Relaxed structures from a DFT study of interstitial H at the 30° Shockley partial in Ge (Fd-3m)

They can include metastable forms and reference structures, such as a clean host or a free molecule. Learned potentials proposed many of the starting structures, and made any amorphous part.

The defect in the dipole's cell (Ge576H, net moment 0.5 μB), relaxed in r2SCAN:
577
Lattice="21.4749 -19.7064 0.976 20.3655 19.7064 -0.8394 0 0 16.0607" pbc="T T T"
Ge 12.516 9.418 -0.334
Ge 28.772 10.252 -0.285
Ge 17.225 6.142 -0.16
Ge 26.493 6.965 -0.191
Ge 26.473 9.414 -0.2
Ge 14.855 10.231 -0.211
Ge 14.884 12.701 -0.187
Ge 21.942 2.859 -0.052
Ge 17.28 3.685 -0.091
Ge 24.243 3.686 -0.08
Ge 24.188 6.14 -0.136
Ge 19.546 6.958 -0.132
Ge 19.527 9.416 -0.147
Ge 21.846 10.234 -0.144
Ge 21.855 12.692 -0.115
Ge 17.223 13.514 -0.122
Ge 24.169 13.513 -0.143
Ge 24.207 15.97 -0.076
Ge 17.287 15.975 -0.04
Ge 19.625 16.807 -0.018
Ge 19.749 -0.417 0.086
Ge 15.199 0.404 0.076
Ge 22.048 0.404 0.061
Ge 12.935 -0.43 0.159
Ge 12.97 -2.9 0.289
Ge 26.883 -2.87 0.269
Ge 29.328 -6.956 0.427
Ge 10.748 -6.3 0.459
Ge 31.664 -6.102 0.535
Ge 10.741 -3.894 0.459
Ge 31.672 -3.608 0.478
Ge 8.412 -7.023 0.581
Ge 6.142 -2.895 0.701
Ge 34.041 -2.84 0.888
Ge 6.201 -0.41 0.873
Ge 3.945 0.427 0.97
Ge 41.299 -0.428 1.108
Ge 39.018 0.419 1.173
Ge 4.231 2.885 1.195
Ge 34.263 -0.388 1.346
Ge 6.6 3.684 1.276
Ge 6.647 6.151 1.366
Ge 34.564 3.776 1.494
Ge 34.586 6.215 1.539
Ge 8.996 6.936 1.581
Ge 11.348 10.263 1.646
Ge 32.261 3.008 1.725
Ge 29.949 7.03 1.682
Ge 29.941 9.465 1.699
Ge 9.598 -0.652 1.795
Ge 11.436 2.808 1.755
Ge 13.755 3.667 1.838
Ge 13.713 6.132 1.75
Ge 27.662 6.163 1.807
Ge 16.041 6.955 1.832
Ge 16.032 9.418 1.81
Ge 25.313 10.229 1.818
Ge 25.314 12.678 1.844
Ge 18.459 2.861 1.941
Ge 25.412 2.867 1.93
Ge 20.77 3.681 1.945
Ge 27.701 3.709 1.866
Ge 20.713 6.137 1.885
Ge 23.025 6.956 1.872
Ge 23.003 9.41 1.86
Ge 18.36 10.234 1.858
Ge 18.379 12.695 1.888
Ge 20.704 13.516 1.904
Ge 30.088 -0.398 2.03
Ge 25.533 0.411 2.031
Ge 20.758 15.974 1.98
Ge 23.079 16.805 1.958
Ge 16.288 -0.419 2.136
Ge 23.24 -0.42 2.066
Ge 11.748 0.382 2.14
Ge 18.588 0.408 2.092
Ge 18.77 -16.815 2.191
Ge 21.091 -15.985 2.167
Ge 21.14 -13.527 2.245
Ge 21.065 -3.692 2.208
Ge 16.422 -2.875 2.226
Ge 23.377 -2.874 2.213
Ge 16.528 -12.682 2.305
Ge 23.466 -12.709 2.261
Ge 16.526 -10.233 2.331
Ge 23.481 -10.248 2.293
Ge 18.838 -9.418 2.29
Ge 25.81 -9.436 2.342
Ge 18.813 -6.964 2.279
Ge 25.797 -6.972 2.321
Ge 14.174 -6.162 2.348
Ge 21.126 -6.147 2.267
Ge 14.129 -3.709 2.294
Ge 28.081 -3.685 2.318
Ge 28.126 -6.151 2.405
Ge 9.582 -3.009 2.434
Ge 30.4 -2.826 2.404
Ge 32.238 0.647 2.351
Ge 30.493 -10.285 2.511
Ge 11.896 -9.453 2.457
Ge 11.883 -7.015 2.48
Ge 32.846 -6.958 2.577
Ge 7.255 -6.216 2.609
Ge 7.277 -3.778 2.654
Ge 35.194 -6.169 2.784
Ge 7.572 0.374 2.8
Ge 35.246 -3.702 2.873
Ge 37.613 -2.899 2.952
Ge 2.837 -0.429 2.973
Ge 0.556 0.416 3.033
Ge 37.898 -0.44 3.168
Ge 35.643 0.404 3.26
Ge 7.799 2.822 3.265
Ge 35.702 2.888 3.442
Ge 10.175 6.075 3.624
Ge 33.429 7.019 3.565
Ge 10.17 3.58 3.689
Ge 31.095 3.894 3.693
Ge 31.092 6.3 3.691
Ge 12.511 6.933 3.73
Ge 12.517 9.417 3.682
Ge 28.783 10.25 3.734
Ge 26.499 6.974 3.822
Ge 26.476 9.424 3.816
Ge 14.854 10.234 3.805
Ge 14.879 12.705 3.829
Ge 14.951 2.853 3.89
Ge 28.868 2.893 3.864
Ge 17.273 3.677 3.928
Ge 24.248 3.687 3.934
Ge 17.219 6.137 3.858
Ge 24.196 6.142 3.878
Ge 19.541 6.955 3.885
Ge 19.527 9.414 3.869
Ge 21.846 10.234 3.872
Ge 21.862 12.693 3.9
Ge 17.218 13.514 3.899
Ge 24.18 13.514 3.871
Ge 24.227 15.973 3.936
Ge 28.899 0.423 4.002
Ge 21.947 2.862 3.963
Ge 17.276 15.975 3.981
Ge 19.612 16.805 4.002
Ge 19.788 -0.415 4.091
Ge 26.636 -0.417 4.081
Ge 15.076 0.401 4.125
Ge 22.084 0.408 4.069
Ge 22.223 -16.819 4.165
Ge 17.638 -15.976 4.221
Ge 24.561 -15.989 4.189
Ge 17.593 -3.695 4.233
Ge 24.556 -3.698 4.243
Ge 19.895 -2.87 4.205
Ge 12.768 -0.456 4.237
Ge 17.674 -13.52 4.29
Ge 24.62 -13.528 4.271
Ge 19.989 -12.7 4.262
Ge 26.96 -12.718 4.339
Ge 19.994 -10.242 4.294
Ge 15.368 -9.418 4.349
Ge 22.314 -9.427 4.297
Ge 15.346 -6.969 4.342
Ge 22.292 -6.969 4.284
Ge 24.614 -6.156 4.312
Ge 17.651 -6.148 4.288
Ge 12.972 -2.902 4.312
Ge 26.87 -2.866 4.284
Ge 13.069 -10.257 4.431
Ge 26.986 -10.248 4.363
Ge 29.335 -6.953 4.438
Ge 29.325 -9.437 4.489
Ge 10.7 -6.168 4.485
Ge 31.673 -6.099 4.542
Ge 10.683 -3.706 4.492
Ge 31.69 -3.606 4.472
Ge 8.405 -7.012 4.601
Ge 6.186 -2.927 4.709
Ge 6.398 -0.461 4.823
Ge 34.079 -2.862 4.878
Ge 4.096 0.406 4.941
Ge 32.311 0.641 4.926
Ge 34.452 -0.426 5.234
Ge 41.242 -0.429 5.163
Ge 38.963 0.417 5.228
Ge 4.254 2.875 5.201
Ge 6.614 3.676 5.272
Ge 6.657 6.146 5.37
Ge 34.589 3.785 5.468
Ge 34.595 6.221 5.544
Ge 32.296 2.997 5.591
Ge 9.002 6.935 5.591
Ge 29.945 7.035 5.729
Ge 29.941 9.468 5.735
Ge 11.347 10.264 5.66
Ge 11.404 2.791 5.785
Ge 13.701 6.121 5.771
Ge 27.658 6.165 5.826
Ge 16.033 6.948 5.848
Ge 16.029 9.414 5.824
Ge 25.312 10.226 5.837
Ge 30.263 -0.371 5.92
Ge 13.737 3.65 5.859
Ge 27.698 3.712 5.864
Ge 20.715 6.137 5.899
Ge 23.027 6.955 5.886
Ge 23.002 9.409 5.875
Ge 18.359 10.23 5.874
Ge 18.382 12.692 5.902
Ge 25.309 12.675 5.867
Ge 20.708 13.515 5.917
Ge 18.464 2.862 5.955
Ge 25.408 2.869 5.95
Ge 20.774 3.682 5.96
Ge 20.764 15.974 5.989
Ge 23.088 16.807 5.965
Ge 16.325 -0.421 6.104
Ge 23.217 -0.421 6.109
Ge 18.615 0.409 6.079
Ge 25.504 0.414 6.078
Ge 18.761 -16.816 6.208
Ge 21.084 -15.983 6.188
Ge 21.063 -3.692 6.226
Ge 16.427 -2.876 6.233
Ge 23.373 -2.874 6.23
Ge 21.136 -13.524 6.262
Ge 16.535 -12.677 6.312
Ge 23.462 -12.703 6.279
Ge 16.529 -10.229 6.345
Ge 23.482 -10.242 6.308
Ge 18.84 -9.416 6.307
Ge 18.812 -6.962 6.298
Ge 25.806 -6.963 6.335
Ge 21.124 -6.147 6.285
Ge 14.135 -3.712 6.315
Ge 28.101 -3.666 6.324
Ge 11.576 0.357 6.263
Ge 11.896 -9.456 6.441
Ge 25.812 -9.429 6.359
Ge 11.887 -7.021 6.442
Ge 14.18 -6.164 6.355
Ge 28.138 -6.138 6.413
Ge 30.433 -2.806 6.395
Ge 30.494 -10.286 6.524
Ge 32.841 -6.956 6.591
Ge 7.248 -6.222 6.636
Ge 9.549 -2.998 6.584
Ge 7.255 -3.786 6.706
Ge 35.188 -6.17 6.806
Ge 35.239 -3.702 6.895
Ge 2.895 -0.425 6.936
Ge 7.39 0.412 6.925
Ge 37.596 -2.894 6.974
Ge 0.608 0.416 7.01
Ge 37.782 -0.425 7.217
Ge 9.528 -0.646 7.259
Ge 35.499 0.454 7.299
Ge 7.763 2.845 7.299
Ge 35.671 2.919 7.455
Ge 10.166 6.081 7.644
Ge 33.434 7.025 7.573
Ge 10.152 3.588 7.712
Ge 31.136 3.741 7.655
Ge 31.135 6.196 7.686
Ge 12.505 6.935 7.747
Ge 12.515 9.419 7.696
Ge 26.493 6.965 7.841
Ge 26.473 9.414 7.833
Ge 14.854 10.232 7.819
Ge 28.773 10.252 7.754
Ge 14.883 12.702 7.842
Ge 29.046 0.451 7.927
Ge 14.965 2.852 7.901
Ge 28.863 2.9 7.868
Ge 17.279 3.685 7.941
Ge 17.225 6.143 7.871
Ge 24.189 6.14 7.896
Ge 19.546 6.958 7.9
Ge 19.527 9.416 7.885
Ge 21.846 10.234 7.888
Ge 21.854 12.692 7.918
Ge 17.221 13.516 7.91
Ge 24.169 13.514 7.889
Ge 21.943 2.859 7.981
Ge 24.245 3.686 7.952
Ge 17.284 15.978 7.991
Ge 24.206 15.97 7.957
Ge 19.622 16.808 8.013
Ge 19.75 -0.417 8.122
Ge 26.746 -0.417 8.055
Ge 15.199 0.404 8.108
Ge 22.05 0.404 8.1
Ge 22.233 -16.819 8.174
Ge 17.626 -15.977 8.237
Ge 24.571 -15.992 8.194
Ge 19.889 -2.871 8.222
Ge 12.934 -0.43 8.19
Ge 17.666 -13.518 8.306
Ge 24.625 -13.53 8.279
Ge 19.984 -12.701 8.279
Ge 26.966 -12.726 8.349
Ge 19.996 -10.242 8.309
Ge 22.316 -9.425 8.313
Ge 22.299 -6.966 8.298
Ge 24.622 -6.151 8.325
Ge 17.642 -6.146 8.305
Ge 17.586 -3.691 8.251
Ge 24.564 -3.691 8.255
Ge 12.97 -2.9 8.32
Ge 26.887 -2.868 8.292
Ge 26.987 -10.254 8.376
Ge 13.053 -10.236 8.445
Ge 15.364 -9.422 8.364
Ge 15.335 -6.973 8.36
Ge 29.324 -9.439 8.502
Ge 29.329 -6.954 8.452
Ge 10.748 -6.3 8.491
Ge 10.741 -3.894 8.491
Ge 31.671 -3.607 8.483
Ge 8.412 -7.023 8.617
Ge 31.666 -6.102 8.559
Ge 6.142 -2.895 8.734
Ge 34.048 -2.871 8.9
Ge 6.201 -0.41 8.907
Ge 3.945 0.427 9.006
Ge 41.287 -0.427 9.146
Ge 39 0.418 9.205
Ge 4.231 2.885 9.227
Ge 34.325 -0.421 9.285
Ge 6.599 3.685 9.307
Ge 6.647 6.151 9.396
Ge 34.584 3.789 9.503
Ge 34.591 6.226 9.56
Ge 8.996 6.936 9.611
Ge 32.271 3.057 9.698
Ge 29.961 7.007 9.708
Ge 29.947 9.448 9.731
Ge 11.346 10.264 9.676
Ge 9.599 -0.652 9.826
Ge 11.435 2.808 9.786
Ge 13.712 6.133 9.781
Ge 27.668 6.159 9.836
Ge 16.031 9.42 9.841
Ge 32.226 0.647 9.924
Ge 13.755 3.668 9.868
Ge 27.709 3.706 9.887
Ge 20.713 6.136 9.916
Ge 16.04 6.957 9.863
Ge 23.025 6.956 9.904
Ge 23.003 9.41 9.891
Ge 18.359 10.236 9.889
Ge 25.313 10.228 9.85
Ge 18.377 12.697 9.92
Ge 25.315 12.678 9.876
Ge 20.702 13.517 9.935
Ge 30.066 -0.429 10.018
Ge 18.459 2.861 9.972
Ge 25.419 2.865 9.959
Ge 20.771 3.68 9.976
Ge 20.755 15.976 10.011
Ge 23.077 16.806 9.989
Ge 23.261 -0.419 10.098
Ge 18.587 0.408 10.125
Ge 25.566 0.41 10.057
Ge 18.764 -16.816 10.217
Ge 21.087 -15.986 10.198
Ge 21.069 -3.69 10.238
Ge 23.382 -2.873 10.242
Ge 16.287 -0.42 10.168
Ge 11.748 0.383 10.171
Ge 21.138 -13.527 10.274
Ge 16.534 -12.678 10.331
Ge 23.465 -12.71 10.291
Ge 23.48 -10.248 10.323
Ge 18.84 -9.415 10.32
Ge 18.815 -6.962 10.309
Ge 21.128 -6.145 10.297
Ge 14.129 -3.71 10.325
Ge 28.081 -3.689 10.344
Ge 16.421 -2.875 10.257
Ge 16.529 -10.229 10.36
Ge 25.81 -9.436 10.372
Ge 25.798 -6.972 10.351
Ge 14.174 -6.163 10.378
Ge 28.128 -6.154 10.433
Ge 30.408 -2.846 10.424
Ge 30.492 -10.284 10.54
Ge 11.897 -9.456 10.486
Ge 11.883 -7.018 10.511
Ge 9.582 -3.009 10.465
Ge 32.842 -6.956 10.606
Ge 7.255 -6.216 10.643
Ge 7.278 -3.778 10.686
Ge 35.191 -6.173 10.816
Ge 7.575 0.375 10.831
Ge 35.243 -3.706 10.904
Ge 37.603 -2.895 10.982
Ge 2.831 -0.428 11.007
Ge 0.547 0.417 11.066
Ge 37.846 -0.429 11.196
Ge 35.578 0.432 11.291
Ge 7.799 2.823 11.295
Ge 35.687 2.909 11.474
Ge 33.435 7.014 11.594
H 32.279 0.628 11.664
Ge 10.17 3.581 11.72
Ge 31.106 3.842 11.722
Ge 10.175 6.076 11.655
Ge 31.108 6.264 11.72
Ge 12.516 9.419 11.712
Ge 12.51 6.935 11.761
Ge 26.478 9.421 11.846
Ge 14.852 10.237 11.837
Ge 28.788 10.24 11.764
Ge 14.95 2.853 11.92
Ge 28.866 2.894 11.897
Ge 17.218 6.138 11.888
Ge 24.199 6.14 11.908
Ge 19.54 6.955 11.915
Ge 26.503 6.97 11.852
Ge 19.526 9.415 11.898
Ge 21.845 10.235 11.902
Ge 14.875 12.709 11.864
Ge 21.861 12.693 11.93
Ge 17.214 13.518 11.93
Ge 24.179 13.514 11.901
Ge 28.956 0.432 12.03
Ge 21.95 2.861 11.992
Ge 17.272 3.678 11.959
Ge 24.252 3.684 11.963
Ge 17.269 15.98 12.014
Ge 24.227 15.973 11.966
Ge 19.606 16.807 12.033
Ge 19.794 -0.415 12.12
Ge 26.678 -0.418 12.113
Ge 22.093 0.407 12.097
Ge 22.219 -16.818 12.196
Ge 24.558 -15.989 12.22
Ge 19.896 -2.87 12.234
Ge 15.074 0.401 12.156
Ge 17.634 -15.976 12.25
Ge 17.67 -13.518 12.321
Ge 24.619 -13.529 12.302
Ge 19.987 -12.7 12.292
Ge 19.994 -10.242 12.324
Ge 22.315 -9.427 12.327
Ge 22.294 -6.968 12.314
Ge 24.617 -6.155 12.343
Ge 17.652 -6.149 12.318
Ge 17.594 -3.695 12.263
Ge 24.56 -3.696 12.273
Ge 12.972 -2.903 12.342
Ge 26.879 -2.87 12.315
Ge 12.767 -0.456 12.268
Ge 26.958 -12.719 12.37
Ge 26.984 -10.249 12.394
Ge 15.369 -9.421 12.379
Ge 15.346 -6.971 12.372
Ge 13.069 -10.261 12.46
Ge 29.324 -9.439 12.52
Ge 29.332 -6.955 12.47
Ge 10.7 -6.17 12.515
Ge 10.684 -3.708 12.523
Ge 31.68 -3.609 12.509
Ge 8.408 -7.019 12.631
Ge 31.671 -6.104 12.575
Ge 6.185 -2.925 12.738
Ge 34.07 -2.881 12.916
Ge 6.399 -0.46 12.853
Ge 4.097 0.407 12.969
Ge 41.216 -0.426 13.191
Ge 4.253 2.875 13.23
Ge 34.472 -0.452 13.3
Ge 38.926 0.418 13.263
Ge 6.614 3.676 13.302
Ge 32.318 0.641 13.405
Ge 6.657 6.146 13.401
Ge 34.601 3.797 13.518
Ge 34.597 6.232 13.582
Ge 9.002 6.935 13.621
Ge 32.298 3.048 13.689
Ge 11.346 10.265 13.691
Ge 11.404 2.791 13.816
Ge 13.701 6.121 13.801
Ge 29.956 7.012 13.761
Ge 29.946 9.451 13.762
Ge 13.737 3.65 13.889
Ge 27.7 3.708 13.904
Ge 20.715 6.137 13.927
Ge 27.661 6.161 13.856
Ge 16.033 6.948 13.878
Ge 23.027 6.955 13.914
Ge 16.029 9.414 13.854
Ge 23.002 9.408 13.904
Ge 18.358 10.231 13.903
Ge 25.312 10.225 13.865
Ge 18.381 12.693 13.93
Ge 25.309 12.674 13.896
Ge 20.707 13.516 13.945
Ge 30.2 -0.407 14.038
Ge 18.464 2.862 13.983
Ge 25.411 2.866 13.98
Ge 20.774 3.681 13.988
Ge 20.763 15.975 14.017
Ge 23.087 16.808 13.994
Ge 16.325 -0.422 14.132
Ge 23.23 -0.42 14.134
Ge 18.615 0.408 14.105
Ge 25.523 0.41 14.108
Ge 18.75 -16.816 14.243
Ge 21.077 -15.985 14.218
Ge 21.132 -13.526 14.293
Ge 16.538 -12.675 14.346
Ge 23.459 -12.705 14.309
Ge 23.479 -10.244 14.339
Ge 18.841 -9.415 14.338
Ge 18.812 -6.962 14.329
Ge 21.125 -6.147 14.315
Ge 14.135 -3.713 14.345
Ge 21.065 -3.691 14.255
Ge 16.426 -2.877 14.263
Ge 23.375 -2.874 14.26
Ge 11.576 0.358 14.293
Ge 16.53 -10.227 14.377
Ge 25.81 -9.432 14.39
Ge 25.802 -6.968 14.367
Ge 14.179 -6.166 14.386
Ge 28.134 -6.147 14.448
Ge 28.092 -3.679 14.361
Ge 30.427 -2.84 14.45
Ge 11.898 -9.461 14.472
Ge 11.887 -7.024 14.473
Ge 30.494 -10.286 14.555
Ge 32.838 -6.955 14.627
Ge 9.549 -2.998 14.614
Ge 7.248 -6.222 14.663
Ge 7.255 -3.786 14.734
Ge 35.184 -6.166 14.843
Ge 35.23 -3.696 14.945
Ge 37.59 -2.892 15.01
Ge 2.893 -0.424 14.959
Ge 0.605 0.417 15.03
Ge 7.391 0.412 14.954
Ge 9.529 -0.646 15.288
Ge 37.761 -0.424 15.269
Ge 7.764 2.845 15.328
Ge 35.465 0.452 15.401
Ge 35.667 2.92 15.509
Ge 33.432 7.023 15.615
Ge 10.153 3.588 15.742
Ge 10.167 6.081 15.674
Ge 31.132 6.196 15.74
Ge 31.134 3.743 15.758
Ge 12.505 6.935 15.777
Ge 14.966 2.852 15.931
Ge 28.858 2.901 15.91
Ge 29.02 0.454 16.03
Ge 26.731 -0.418 16.107
Ge 22.232 -16.818 16.203
Ge 24.57 -15.992 16.223
Ge 17.623 -15.978 16.275
Ge 17.664 -13.519 16.341
Ge 24.625 -13.531 16.309
Ge 19.983 -12.702 16.311
Ge 19.995 -10.243 16.34
Ge 22.315 -9.426 16.344
Ge 22.297 -6.967 16.329
Ge 17.641 -6.147 16.335
Ge 17.586 -3.692 16.28
Ge 24.562 -3.693 16.287
Ge 19.889 -2.871 16.251
Ge 26.965 -12.727 16.379
Ge 26.986 -10.255 16.407
Ge 15.363 -9.423 16.396
Ge 15.335 -6.973 16.391
Ge 24.619 -6.153 16.357
Ge 13.052 -10.237 16.478
Ge 29.324 -9.44 16.534
